Relaxed structures from a DFT study of N(CH3)2 adsorbed on Si/Ti-terminated C54-TiSi2(131) (axes a < b < c)

They can include metastable forms and reference structures, such as a clean host or a free molecule. Learned potentials proposed many of the starting structures, and made any amorphous part.

A slab (C2H6NSi48Ti24), relaxed in rev-vdW-DF2 with the first 36 atoms held:
81
Lattice="11.2998 0 0 -0.3276 9.7828 0 0 0 25" pbc="T T F"
Ti 2.534 0.134 6.02
Si -0.004 1.211 6
Si 8.731 2.317 6.04
Ti 6.192 3.394 6.02
Si 3.653 4.472 6
Si 1.088 5.578 6.04
Ti 9.849 6.655 6.02
Si 7.311 7.733 6
Si 4.746 8.839 6.04
Si 6.667 0.95 6.575
Si 4.103 2.057 6.615
Ti 1.564 3.134 6.596
Si 10.325 4.211 6.575
Si 7.76 5.317 6.615
Ti 5.221 6.395 6.596
Si 2.682 7.472 6.575
Si 0.117 8.578 6.615
Ti 8.879 9.656 6.596
Si 4.083 0.167 8.302
Si 1.518 1.274 8.342
Ti 10.279 2.351 8.322
Si 7.74 3.428 8.302
Si 5.175 4.535 8.342
Ti 2.636 5.612 8.322
Si 0.098 6.689 8.302
Si 8.832 7.796 8.342
Ti 6.294 8.873 8.322
Si 8.189 1.013 8.918
Ti 5.651 2.09 8.898
Si 3.112 3.168 8.878
Si 0.547 4.274 8.918
Ti 9.308 5.351 8.898
Si 6.769 6.428 8.878
Si 4.204 7.535 8.918
Ti 1.666 8.612 8.898
Si 10.427 9.69 8.878
Si 0.515 2.388 10.629
Si 4.175 5.654 10.632
Si 7.832 8.907 10.62
Si 5.596 0.265 10.688
Ti 3.047 1.333 10.68
Si 9.253 3.522 10.688
Ti 6.711 4.589 10.668
Si 1.62 6.782 10.683
Ti 10.361 7.85 10.683
Ti 9.738 1.034 11.19
Si 7.235 2.142 11.195
Ti 2.085 4.301 11.188
Si 10.888 5.404 11.178
Ti 5.746 7.572 11.21
Si 3.245 8.669 11.182
Si 0.955 0 11.277
Si 4.612 3.271 11.297
Si 8.268 6.514 11.281
Ti 7.139 0.263 12.883
Si 4.67 1.29 12.895
Ti 10.779 3.539 12.888
Si 8.335 4.535 12.912
Si 5.639 5.725 12.932
Ti 3.151 6.807 12.905
Si 0.701 7.8 12.908
Si 1.973 2.472 12.982
Si 9.288 8.996 12.967
Ti 2.549 0.001 13.445
Ti 9.868 6.519 13.437
Si 11.26 1.049 13.475
Si 8.769 2.068 13.515
Si 3.555 4.313 13.476
Si 1.105 5.358 13.514
Si 7.285 7.565 13.483
Si 4.754 8.65 13.529
Ti 6.189 3.29 13.653
N 6.25 3.67 15.529
H 5.888 1.578 15.599
H 6.627 5.716 15.81
C 6.013 2.441 16.278
C 6.433 4.809 16.398
H 6.865 2.212 16.946
H 5.091 2.517 16.887
H 5.533 4.98 17.021
H 7.286 4.645 17.087

A slab (C2H6NSi48Ti24), relaxed in rev-vdW-DF2 with the first 36 atoms held:
81
Lattice="11.2998 0 0 -0.3276 9.7828 0 0 0 25" pbc="T T F"
Ti 2.534 0.134 6.02
Si -0.004 1.211 6
Si 8.731 2.317 6.04
Ti 6.192 3.394 6.02
Si 3.653 4.472 6
Si 1.088 5.578 6.04
Ti 9.849 6.655 6.02
Si 7.311 7.733 6
Si 4.746 8.839 6.04
Si 6.667 0.95 6.575
Si 4.103 2.057 6.615
Ti 1.564 3.134 6.596
Si 10.325 4.211 6.575
Si 7.76 5.317 6.615
Ti 5.221 6.395 6.596
Si 2.682 7.472 6.575
Si 0.117 8.578 6.615
Ti 8.879 9.656 6.596
Si 4.083 0.167 8.302
Si 1.518 1.274 8.342
Ti 10.279 2.351 8.322
Si 7.74 3.428 8.302
Si 5.175 4.535 8.342
Ti 2.636 5.612 8.322
Si 0.098 6.689 8.302
Si 8.832 7.796 8.342
Ti 6.294 8.873 8.322
Si 8.189 1.013 8.918
Ti 5.651 2.09 8.898
Si 3.112 3.168 8.878
Si 0.547 4.274 8.918
Ti 9.308 5.351 8.898
Si 6.769 6.428 8.878
Si 4.204 7.535 8.918
Ti 1.666 8.612 8.898
Si 10.427 9.69 8.878
Si 0.517 2.388 10.628
Si 4.173 5.656 10.623
Si 7.823 8.903 10.626
Si 5.599 0.267 10.678
Ti 3.044 1.33 10.683
Si 9.262 3.514 10.672
Ti 6.707 4.596 10.677
Si 1.61 6.779 10.685
Ti 10.369 7.838 10.653
Ti 9.724 1.042 11.21
Si 7.226 2.14 11.179
Ti 2.091 4.303 11.214
Si 10.889 5.403 11.19
Ti 5.729 7.572 11.202
Si 3.238 8.666 11.175
Si 4.615 3.26 11.269
Si 8.261 6.538 11.339
Si 0.619 9.774 11.271
Si 8.349 4.527 12.845
Ti 7.135 0.268 12.893
Si 4.679 1.292 12.932
Ti 10.796 3.541 12.894
Ti 3.159 6.8 12.887
Si 0.69 7.791 12.918
Si 9.284 8.953 12.879
Si 1.987 2.478 12.974
Si 5.758 5.768 13.025
Ti 2.539 0.001 13.435
Ti 6.218 3.266 13.431
Si 3.665 4.319 13.45
Si 11.262 1.038 13.466
Si 8.747 2.1 13.543
Si 1.099 5.38 13.537
Ti 9.857 6.527 13.531
Si 4.731 8.651 13.491
Si 7.298 7.628 13.749
N 8.428 7.002 15.166
H 7.491 5.11 15.402
H 9.209 8.969 15.506
C 7.921 5.908 16.021
C 8.908 8.078 16.072
H 8.747 5.481 16.613
H 9.778 7.718 16.647
H 7.143 6.282 16.711
H 8.113 8.366 16.782

A slab (C2H6NSi48Ti24), relaxed in rev-vdW-DF2 with the first 36 atoms held:
81
Lattice="11.2998 0 0 -0.3276 9.7828 0 0 0 25" pbc="T T F"
Ti 2.534 0.134 6.02
Si -0.004 1.211 6
Si 8.731 2.317 6.04
Ti 6.192 3.394 6.02
Si 3.653 4.472 6
Si 1.088 5.578 6.04
Ti 9.849 6.655 6.02
Si 7.311 7.733 6
Si 4.746 8.839 6.04
Si 6.667 0.95 6.575
Si 4.103 2.057 6.615
Ti 1.564 3.134 6.596
Si 10.325 4.211 6.575
Si 7.76 5.317 6.615
Ti 5.221 6.395 6.596
Si 2.682 7.472 6.575
Si 0.117 8.578 6.615
Ti 8.879 9.656 6.596
Si 4.083 0.167 8.302
Si 1.518 1.274 8.342
Ti 10.279 2.351 8.322
Si 7.74 3.428 8.302
Si 5.175 4.535 8.342
Ti 2.636 5.612 8.322
Si 0.098 6.689 8.302
Si 8.832 7.796 8.342
Ti 6.294 8.873 8.322
Si 8.189 1.013 8.918
Ti 5.651 2.09 8.898
Si 3.112 3.168 8.878
Si 0.547 4.274 8.918
Ti 9.308 5.351 8.898
Si 6.769 6.428 8.878
Si 4.204 7.535 8.918
Ti 1.666 8.612 8.898
Si 10.427 9.69 8.878
Si 0.508 2.38 10.627
Si 4.175 5.649 10.628
Si 7.833 8.917 10.618
Si 5.595 0.259 10.688
Ti 3.057 1.317 10.656
Si 9.256 3.528 10.678
Ti 6.702 4.593 10.68
Si 1.619 6.775 10.674
Ti 10.365 7.853 10.673
Ti 9.717 1.05 11.21
Si 7.223 2.147 11.172
Ti 2.082 4.304 11.209
Si 10.883 5.398 11.178
Ti 5.75 7.565 11.212
Si 3.25 8.662 11.189
Si 0.95 0.009 11.332
Si 4.605 3.254 11.27
Si 8.272 6.521 11.265
Si 0.709 7.77 12.846
Ti 7.149 0.274 12.88
Si 4.695 1.265 12.918
Si 1.948 2.434 12.875
Ti 10.789 3.533 12.902
Si 8.332 4.559 12.933
Ti 3.155 6.801 12.895
Si 5.641 5.741 12.97
Si 9.413 9.017 13.009
Ti 6.194 3.265 13.432
Ti 9.875 6.522 13.432
Ti 2.539 0.002 13.523
Si 8.693 2.146 13.481
Si 3.616 4.284 13.469
Si 7.315 7.579 13.454
Si 4.767 8.64 13.548
Si 1.111 5.352 13.557
Si 11.259 1.123 13.749
N 1.084 0.325 15.083
H 3.058 1.215 15.235
H 10.717 8.526 15.477
C 2.058 1.19 15.768
H 1.737 2.244 15.813
C 0.154 9.137 16.015
H 0.928 8.472 16.43
H 2.268 0.811 16.778
H 10.937 9.659 16.838

A slab (C2H6NSi48Ti24), relaxed in rev-vdW-DF2 with the first 36 atoms held:
81
Lattice="11.2998 0 0 -0.3276 9.7828 0 0 0 25" pbc="T T F"
Ti 2.534 0.134 6.02
Si -0.004 1.211 6
Si 8.731 2.317 6.04
Ti 6.192 3.394 6.02
Si 3.653 4.472 6
Si 1.088 5.578 6.04
Ti 9.849 6.655 6.02
Si 7.311 7.733 6
Si 4.746 8.839 6.04
Si 6.667 0.95 6.575
Si 4.103 2.057 6.615
Ti 1.564 3.134 6.596
Si 10.325 4.211 6.575
Si 7.76 5.317 6.615
Ti 5.221 6.395 6.596
Si 2.682 7.472 6.575
Si 0.117 8.578 6.615
Ti 8.879 9.656 6.596
Si 4.083 0.167 8.302
Si 1.518 1.274 8.342
Ti 10.279 2.351 8.322
Si 7.74 3.428 8.302
Si 5.175 4.535 8.342
Ti 2.636 5.612 8.322
Si 0.098 6.689 8.302
Si 8.832 7.796 8.342
Ti 6.294 8.873 8.322
Si 8.189 1.013 8.918
Ti 5.651 2.09 8.898
Si 3.112 3.168 8.878
Si 0.547 4.274 8.918
Ti 9.308 5.351 8.898
Si 6.769 6.428 8.878
Si 4.204 7.535 8.918
Ti 1.666 8.612 8.898
Si 10.427 9.69 8.878
Si 0.515 2.388 10.628
Si 4.174 5.653 10.631
Si 7.832 8.906 10.62
Si 5.596 0.266 10.689
Ti 3.047 1.333 10.681
Si 9.253 3.522 10.689
Ti 6.711 4.589 10.668
Si 1.62 6.781 10.683
Ti 10.361 7.85 10.683
Ti 9.738 1.034 11.189
Si 7.235 2.141 11.193
Ti 2.084 4.301 11.186
Si 10.889 5.405 11.178
Ti 5.746 7.571 11.211
Si 3.244 8.669 11.182
Si 0.955 0 11.277
Si 4.613 3.27 11.3
Si 8.268 6.513 11.283
Ti 7.139 0.266 12.884
Si 4.669 1.29 12.903
Ti 10.782 3.539 12.887
Si 8.337 4.535 12.916
Si 5.64 5.722 12.929
Ti 3.151 6.807 12.904
Si 0.701 7.8 12.907
Si 1.975 2.472 12.982
Si 9.287 8.996 12.967
Ti 2.549 0 13.445
Ti 9.868 6.519 13.439
Si 11.26 1.048 13.475
Si 8.772 2.069 13.511
Si 3.552 4.315 13.475
Si 1.106 5.359 13.513
Si 7.284 7.565 13.487
Si 4.753 8.651 13.528
Ti 6.19 3.286 13.647
N 6.193 3.604 15.54
H 6.067 1.485 15.651
H 6.337 5.685 15.806
C 6.088 2.37 16.311
C 6.236 4.767 16.398
H 5.159 2.357 16.914
H 6.953 2.255 16.993
H 5.313 4.841 17.008
H 7.091 4.706 17.1

A slab (C2H6NSi48Ti24), relaxed in rev-vdW-DF2 with the first 36 atoms held:
81
Lattice="11.2998 0 0 -0.3276 9.7828 0 0 0 25" pbc="T T F"
Ti 2.534 0.134 6.02
Si -0.004 1.211 6
Si 8.731 2.317 6.04
Ti 6.192 3.394 6.02
Si 3.653 4.472 6
Si 1.088 5.578 6.04
Ti 9.849 6.655 6.02
Si 7.311 7.733 6
Si 4.746 8.839 6.04
Si 6.667 0.95 6.575
Si 4.103 2.057 6.615
Ti 1.564 3.134 6.596
Si 10.325 4.211 6.575
Si 7.76 5.317 6.615
Ti 5.221 6.395 6.596
Si 2.682 7.472 6.575
Si 0.117 8.578 6.615
Ti 8.879 9.656 6.596
Si 4.083 0.167 8.302
Si 1.518 1.274 8.342
Ti 10.279 2.351 8.322
Si 7.74 3.428 8.302
Si 5.175 4.535 8.342
Ti 2.636 5.612 8.322
Si 0.098 6.689 8.302
Si 8.832 7.796 8.342
Ti 6.294 8.873 8.322
Si 8.189 1.013 8.918
Ti 5.651 2.09 8.898
Si 3.112 3.168 8.878
Si 0.547 4.274 8.918
Ti 9.308 5.351 8.898
Si 6.769 6.428 8.878
Si 4.204 7.535 8.918
Ti 1.666 8.612 8.898
Si 10.427 9.69 8.878
Si 0.512 2.405 10.625
Si 4.174 5.653 10.629
Si 7.83 8.908 10.617
Si 5.603 0.26 10.699
Ti 3.046 1.328 10.703
Si 9.264 3.519 10.676
Ti 6.719 4.578 10.652
Si 1.622 6.775 10.675
Ti 10.365 7.846 10.662
Si 0.933 0.014 11.248
Ti 9.726 1.049 11.203
Si 7.23 2.143 11.178
Ti 2.087 4.309 11.212
Si 10.887 5.409 11.169
Si 3.209 8.66 11.198
Si 4.619 3.269 11.269
Si 8.265 6.523 11.279
Ti 5.739 7.562 11.258
Si 0.677 7.824 12.839
Ti 7.166 0.297 12.892
Ti 10.796 3.563 12.891
Si 8.347 4.547 12.898
Si 5.699 5.657 12.882
Si 9.312 8.997 12.943
Si 4.655 1.327 12.994
Si 1.959 2.504 12.969
Ti 3.175 6.802 12.956
Ti 2.485 0.07 13.424
Ti 6.232 3.248 13.444
Ti 9.875 6.529 13.433
Si 4.773 8.731 13.416
Si 11.253 1.069 13.469
Si 8.758 2.13 13.529
Si 3.647 4.296 13.484
Si 1.095 5.405 13.515
Si 7.363 7.591 13.483
N 3.959 7.829 14.849
H 1.932 8.531 15.097
H 5.548 6.522 15.372
C 2.962 8.685 15.521
H 3.253 9.765 15.531
C 4.754 7.099 15.861
H 4.099 6.398 16.405
H 5.228 7.799 16.571
H 2.842 8.4 16.576
